Relaxed structures: Cmc21 WP2(010) on Pm-3m PdCu3(100)

5 cells of WP2(010) on 6 of PdCu3(100), with [201] along [012]; the film is strained by +3.4% and −1.1% in the plane and −0.5% along its normal. The learned potential PET-MAD placed the film on the substrate, for up to three pairs of terminations. DFT then relaxed up to 6 Å on each side of the interface, with the rest of the substrate held and the rest of the film rigid, and the same atoms of each slab alone.

The interface (72 Cu, 60 P, 24 Pd and 30 W atoms), relaxed in r2SCAN+rVV10:
186
Lattice="3.6652 7.3305 0 -7.3305 7.3305 0 0 0 43.2" pbc="T T F"
Cu -0.005 1.832 6.647
Cu -1.836 3.663 6.647
Cu 1.829 3.663 6.647
Cu -3.67 5.497 6.647
Cu -0.005 5.497 6.647
Cu -5.502 7.328 6.647
Cu -1.836 7.328 6.647
Cu 1.829 7.328 6.647
Cu -3.67 9.162 6.647
Cu -0.005 9.162 6.647
Cu -1.836 10.993 6.647
Cu -3.67 12.827 6.647
Pd -0.004 3.664 8.412
Cu -1.837 5.497 8.421
Cu 1.828 5.497 8.421
Pd -3.669 7.33 8.412
Pd -0.004 7.33 8.412
Pd 3.662 7.33 8.412
Cu -5.502 9.162 8.421
Cu -1.837 9.162 8.421
Cu 1.828 9.162 8.421
Pd -3.669 10.995 8.412
Pd -0.004 10.995 8.412
Cu -1.837 12.827 8.421
Cu -0.009 1.832 10.241
Cu -1.835 3.664 10.241
Cu 1.83 3.663 10.241
Cu -3.674 5.497 10.241
Cu -0.009 5.497 10.241
Cu -5.5 7.329 10.241
Cu -1.835 7.329 10.241
Cu 1.83 7.329 10.241
Cu -3.674 9.163 10.241
Cu -0.009 9.163 10.241
Cu -1.835 10.994 10.241
Cu -3.674 12.828 10.241
Pd 0 0 12.045
Cu -1.833 1.833 12.045
Pd -3.665 3.665 12.045
Pd 0 3.665 12.045
Cu -5.498 5.498 12.045
Cu -1.833 5.498 12.045
Cu 1.833 5.498 12.045
Pd -3.665 7.33 12.045
Pd 0 7.331 12.045
Cu -5.498 9.163 12.045
Cu -1.833 9.163 12.045
Pd -3.665 10.996 12.045
Cu 0 1.833 13.878
Cu -1.833 3.665 13.878
Cu 1.833 3.665 13.878
Cu -3.665 5.498 13.878
Cu 0 5.498 13.878
Cu -5.498 7.331 13.878
Cu -1.833 7.331 13.878
Cu 1.833 7.33 13.878
Cu -3.665 9.163 13.878
Cu 0 9.163 13.878
Cu -1.833 10.996 13.878
Cu -3.665 12.828 13.878
Cu -1.823 1.845 15.695
Cu -5.493 5.501 15.7
Cu -1.836 5.502 15.676
Cu 1.821 5.509 15.692
Pd -3.668 7.319 15.714
Pd -0.004 7.373 15.695
Cu -5.496 9.152 15.662
Cu -1.846 9.153 15.708
Pd -3.646 10.992 15.675
Pd -0.012 10.993 15.679
Pd -3.668 14.641 15.682
Pd -0.004 3.673 15.756
Cu -5.401 10.967 17.438
Cu 0.057 1.727 17.485
Cu -1.921 3.695 17.508
Cu -3.646 5.465 17.535
Cu -0.041 5.641 17.492
Cu -5.495 7.314 17.545
Cu -1.861 7.317 17.54
Cu 1.834 7.384 17.529
Cu -3.721 9.13 17.54
Cu 0.01 9.199 17.538
Cu -1.845 10.976 17.492
Cu -3.691 12.844 17.499
Pd 0.054 3.696 19.032
Cu -1.867 12.714 19.148
Cu -1.69 1.839 19.229
Cu 1.762 5.592 19.16
Cu -1.899 9.224 19.162
Cu -1.785 5.462 19.397
Cu -5.516 9.178 19.397
Pd -3.711 7.222 19.505
Pd -0.043 7.428 19.517
Pd -3.703 10.977 19.45
Pd -7.263 7.304 19.554
Pd -0.039 11.019 19.575
P -5.376 6.582 21.032
P -2.153 8.011 21.029
P 0.697 9.32 21.024
P -4.496 12.428 21.061
P -0.072 3.584 21.195
W -3.153 6.051 22.228
W -0.929 1.616 22.323
W -5.303 10.448 22.301
P -0.106 10.959 22.314
W -2.411 11.89 22.263
P -0.872 5.135 22.419
W -0.183 7.501 22.37
P -5.958 8.066 22.448
P -3.008 9.488 22.389
P 2.104 6.561 22.457
P 0.288 2.887 24.047
P -4.851 5.808 24.002
P -1.964 7.264 24.034
P -4.096 11.679 24.035
P 1.027 8.764 24.07
W -2.04 3.829 24.213
W 0.908 5.293 24.247
W -4.218 8.227 24.233
W -1.282 9.688 24.225
W -3.485 14.084 24.249
P -4.144 4.396 25.445
P -1.216 5.852 25.464
P 1.733 7.318 25.482
P -6.334 8.788 25.477
P -3.397 10.252 25.466
P -1.579 2.953 26.551
P 1.354 4.419 26.551
P -3.778 7.351 26.551
P -0.845 8.817 26.551
P -3.045 13.215 26.551
W 0.533 2.363 27.75
W -4.598 5.295 27.75
W -1.666 6.761 27.75
W 1.266 8.227 27.75
W -3.865 11.159 27.75
P -2.299 4.353 28.011
P 0.634 5.819 28.011
P 3.566 7.285 28.011
P -4.498 8.752 28.011
P -1.565 10.218 28.011
P -1.199 2.154 29.539
P 1.733 3.62 29.539
P -3.398 6.552 29.539
P -0.466 8.018 29.539
P -2.665 12.417 29.539
W -0.565 4.563 29.801
W 2.367 6.029 29.801
W -5.697 7.495 29.801
W -2.764 8.961 29.801
W 0.168 10.427 29.801
P -0.475 0.755 31
P -2.674 5.153 31
P 0.258 6.62 31
P -4.874 9.552 31
P -1.941 11.018 31
P -0.106 3.659 32.094
P -5.237 6.591 32.094
P -2.305 8.057 32.094
P 0.627 9.523 32.094
P -4.504 12.456 32.094
W -0.927 1.641 33.327
W -3.126 6.039 33.327
W -0.194 7.505 33.327
W -5.325 10.437 33.327
W -2.393 11.903 33.327
P -0.831 5.114 33.489
P 2.102 6.58 33.489
P -5.962 8.046 33.489
P -3.03 9.512 33.489
P -0.097 10.978 33.489
P 0.286 2.874 35.24
W -2.034 3.858 35.192
W 0.898 5.324 35.192
P -4.846 5.806 35.24
P -1.914 7.273 35.24
W -4.233 8.257 35.192
P 1.019 8.739 35.24
W -1.301 9.723 35.192
P -4.113 11.671 35.24
W -3.5 14.121 35.192
P -4.056 4.236 36.593
P -1.124 5.702 36.593
P 1.808 7.168 36.593
P -6.255 8.635 36.593
P -3.323 10.101 36.593

The strained slab of Cmc21 WP2(010) alone (60 P and 30 W atoms), relaxed in r2SCAN+rVV10:
90
Lattice="3.6652 7.3305 0 -7.3305 7.3305 0 0 0 28.8" pbc="T T F"
P -0.061 3.568 6.573
P -5.192 6.5 6.573
P -2.26 7.966 6.573
P 0.672 9.432 6.573
P -4.459 12.364 6.573
W -0.95 1.673 7.926
W -3.15 6.071 7.926
W -0.217 7.537 7.926
W -5.349 10.469 7.926
W -2.417 11.935 7.926
P -0.82 5.066 8.019
P 2.112 6.532 8.019
P -5.951 7.998 8.019
P -3.019 9.464 8.019
P -0.087 10.93 8.019
P 0.274 2.88 9.67
P -4.857 5.812 9.67
P -1.925 7.278 9.67
P 1.007 8.744 9.67
P -4.124 11.677 9.67
W -2.027 3.826 9.855
W 0.905 5.292 9.855
W -4.226 8.224 9.855
W -1.294 9.69 9.855
W -3.494 14.088 9.855
P -4.145 4.393 11.094
P -1.213 5.859 11.094
P 1.72 7.325 11.094
P -6.344 8.791 11.094
P -3.412 10.257 11.094
P -1.59 2.959 12.178
P 1.342 4.425 12.178
P -3.789 7.358 12.178
P -0.857 8.824 12.178
P -3.056 13.222 12.178
W 0.521 2.369 13.376
W -4.61 5.301 13.376
W -1.678 6.767 13.376
W 1.254 8.234 13.376
W -3.877 11.166 13.376
P -2.31 4.36 13.638
P 0.622 5.826 13.638
P 3.554 7.292 13.638
P -4.509 8.758 13.638
P -1.577 10.224 13.638
P -1.21 2.16 15.166
P 1.722 3.627 15.166
P -3.41 6.559 15.166
P -0.477 8.025 15.166
P -2.677 12.423 15.166
W -0.577 4.569 15.427
W 2.355 6.035 15.427
W -5.708 7.502 15.427
W -2.776 8.968 15.427
W 0.156 10.434 15.427
P -0.487 0.762 16.627
P -2.686 5.16 16.627
P 0.246 6.626 16.627
P -4.885 9.558 16.627
P -1.953 11.024 16.627
P -0.117 3.666 17.72
P -5.249 6.598 17.72
P -2.317 8.064 17.72
P 0.616 9.53 17.72
P -4.516 12.462 17.72
W -0.939 1.647 18.953
W -3.138 6.045 18.953
W -0.206 7.511 18.953
W -5.337 10.444 18.953
W -2.405 11.91 18.953
P -0.842 5.12 19.115
P 2.09 6.586 19.115
P -5.973 8.053 19.115
P -3.041 9.519 19.115
P -0.109 10.985 19.115
W -2.046 3.865 20.819
W 0.886 5.331 20.819
W -4.245 8.263 20.819
W -1.313 9.729 20.819
W -3.512 14.128 20.819
P 0.274 2.881 20.867
P -4.857 5.813 20.867
P -1.925 7.279 20.867
P 1.007 8.745 20.867
P -4.124 11.677 20.867
P -4.067 4.243 22.22
P -1.135 5.709 22.22
P 1.797 7.175 22.22
P -6.266 8.641 22.22
P -3.334 10.107 22.22

The interface (72 Cu, 60 P, 24 Pd and 30 W atoms), relaxed in r2SCAN+rVV10:
186
Lattice="3.6652 7.3305 0 -7.3305 7.3305 0 0 0 43.2" pbc="T T F"
Pd -0.002 3.664 6.684
Pd -3.668 7.33 6.684
Pd -0.003 7.33 6.684
Pd 3.663 7.33 6.684
Pd -3.668 10.995 6.684
Pd -0.002 10.995 6.684
Cu -1.833 5.496 6.845
Cu 1.832 5.496 6.845
Cu -5.498 9.161 6.845
Cu -1.833 9.161 6.845
Cu 1.832 9.161 6.845
Cu -1.833 12.826 6.845
Cu 0.002 1.832 8.525
Cu -1.834 3.663 8.525
Cu 1.831 3.663 8.525
Cu -3.664 5.497 8.525
Cu 0.002 5.497 8.525
Cu -5.499 7.328 8.525
Cu -1.834 7.328 8.525
Cu 1.831 7.328 8.525
Cu -3.664 9.162 8.525
Cu 0.002 9.162 8.525
Cu -1.834 10.993 8.525
Cu -3.664 12.827 8.525
Pd 0 -0.001 10.347
Pd -3.665 3.665 10.347
Pd 0 3.665 10.347
Pd -3.665 7.33 10.347
Pd 0 7.33 10.347
Pd -3.665 10.995 10.347
Cu -1.834 5.497 10.352
Cu 1.831 5.497 10.352
Cu -5.499 9.162 10.352
Cu -1.834 9.162 10.352
Cu 1.831 9.162 10.352
Cu -1.834 12.828 10.352
Cu 0 1.833 12.153
Cu -1.833 3.665 12.153
Cu 1.833 3.665 12.153
Cu -3.665 5.498 12.153
Cu 0 5.498 12.153
Cu -5.498 7.331 12.153
Cu -1.833 7.331 12.153
Cu 1.833 7.33 12.153
Cu -3.665 9.163 12.153
Cu 0 9.163 12.153
Cu -1.833 10.996 12.153
Cu -3.665 12.828 12.153
Pd 0 0 13.986
Cu -1.833 1.833 13.986
Pd -3.665 3.665 13.986
Pd 0 3.665 13.986
Cu -5.498 5.498 13.986
Cu -1.833 5.498 13.986
Cu 1.833 5.498 13.986
Pd -3.665 7.33 13.986
Pd 0 7.331 13.986
Cu -5.498 9.163 13.986
Cu -1.833 9.163 13.986
Pd -3.665 10.996 13.986
Cu -0.036 1.841 15.818
Cu -1.86 3.615 15.828
Cu 1.849 3.72 15.809
Cu -3.661 5.462 15.784
Cu 0.008 5.473 15.796
Cu -1.798 7.323 15.772
Cu 1.807 7.338 15.804
Cu -5.519 7.38 15.819
Cu -3.651 9.194 15.792
Cu 0.001 9.163 15.828
Cu -1.828 11.002 15.795
Cu -3.671 12.869 15.807
Cu -1.861 5.436 17.498
Cu -5.466 5.558 17.485
Cu -1.85 9.155 17.543
Cu -5.459 9.286 17.491
Cu 1.86 5.492 17.628
Pd -3.593 7.315 17.552
Pd -0.009 7.268 17.646
Pd -0.017 3.652 17.662
Pd 3.556 7.38 17.677
Cu 1.75 9.169 17.701
Pd -0.08 10.963 17.734
Pd -3.597 11.089 17.682
Cu -5.493 7.677 19.141
Cu -3.606 9.211 19.343
Cu 0.158 5.52 19.444
Cu -1.914 3.933 19.47
Cu -3.973 5.516 19.533
Cu -1.907 6.739 19.528
Cu -5.467 10.876 19.535
Cu -0.145 1.861 19.574
Cu -0.47 8.763 19.565
Cu -3.031 12.949 19.555
Cu 1.802 7.378 19.73
Cu -1.805 10.882 19.698
P -0.067 3.839 20.957
P -2.4 8.348 21.028
P 0.677 9.919 21.009
P -4.627 12.637 20.986
P -5.22 6.833 21.085
W -0.246 7.834 22.196
W -2.464 12.22 22.25
W -0.975 1.944 22.261
P -0.858 5.407 22.337
W -3.158 6.348 22.268
P 2.046 6.892 22.323
W -5.377 10.743 22.31
P -3.852 3.967 22.386
P -6.014 8.355 22.387
P -3.075 9.847 22.398
P 0.201 3.21 24.013
P -4.908 6.14 23.998
P -1.945 7.617 23.98
P 0.931 9.064 23.974
P -4.171 12.027 24.011
W -2.078 4.152 24.192
W 0.849 5.62 24.179
W -4.268 8.548 24.2
W -1.352 10.022 24.21
W -3.558 14.422 24.188
P -4.195 4.719 25.433
P -1.261 6.187 25.418
P 1.657 7.655 25.415
P -6.392 9.115 25.43
P -3.463 10.591 25.433
P -1.637 3.284 26.512
P 1.295 4.75 26.512
P -3.836 7.682 26.512
P -0.904 9.148 26.512
P -3.103 13.546 26.512
W 0.475 2.694 27.711
W -4.657 5.626 27.711
W -1.724 7.092 27.711
W 1.208 8.558 27.711
W -3.924 11.49 27.711
P -0.158 0.286 27.973
P -2.357 4.684 27.973
P 0.575 6.151 27.973
P -4.556 9.083 27.973
P -1.624 10.549 27.973
P -1.257 2.485 29.501
P 1.675 3.951 29.501
P -3.456 6.883 29.501
P -0.524 8.349 29.501
P -2.723 12.748 29.501
W -0.624 4.894 29.762
W 2.309 6.36 29.762
W -5.755 7.826 29.762
W -2.823 9.292 29.762
W 0.109 10.758 29.762
P -0.534 1.086 30.962
P -2.733 5.484 30.962
P 0.199 6.951 30.962
P -4.932 9.883 30.962
P -2 11.349 30.962
P -0.164 3.99 32.055
P -5.296 6.922 32.055
P -2.363 8.388 32.055
P 0.569 9.854 32.055
P -4.563 12.787 32.055
W -0.985 1.972 33.288
W -3.185 6.37 33.288
W -0.252 7.836 33.288
W -5.384 10.768 33.288
W -2.451 12.234 33.288
P -3.821 3.979 33.45
P -0.889 5.445 33.45
P 2.043 6.911 33.45
P -6.02 8.377 33.45
P -3.088 9.843 33.45
P 0.227 3.205 35.201
W -2.092 4.189 35.154
W 0.84 5.655 35.154
P -4.904 6.137 35.201
P -1.972 7.604 35.201
W -4.292 8.588 35.154
P 0.96 9.07 35.201
W -1.36 10.054 35.154
P -4.171 12.002 35.201
W -3.559 14.452 35.154
P -4.114 4.567 36.554
P -1.182 6.034 36.554
P 1.75 7.5 36.554
P -6.313 8.966 36.554
P -3.381 10.432 36.554
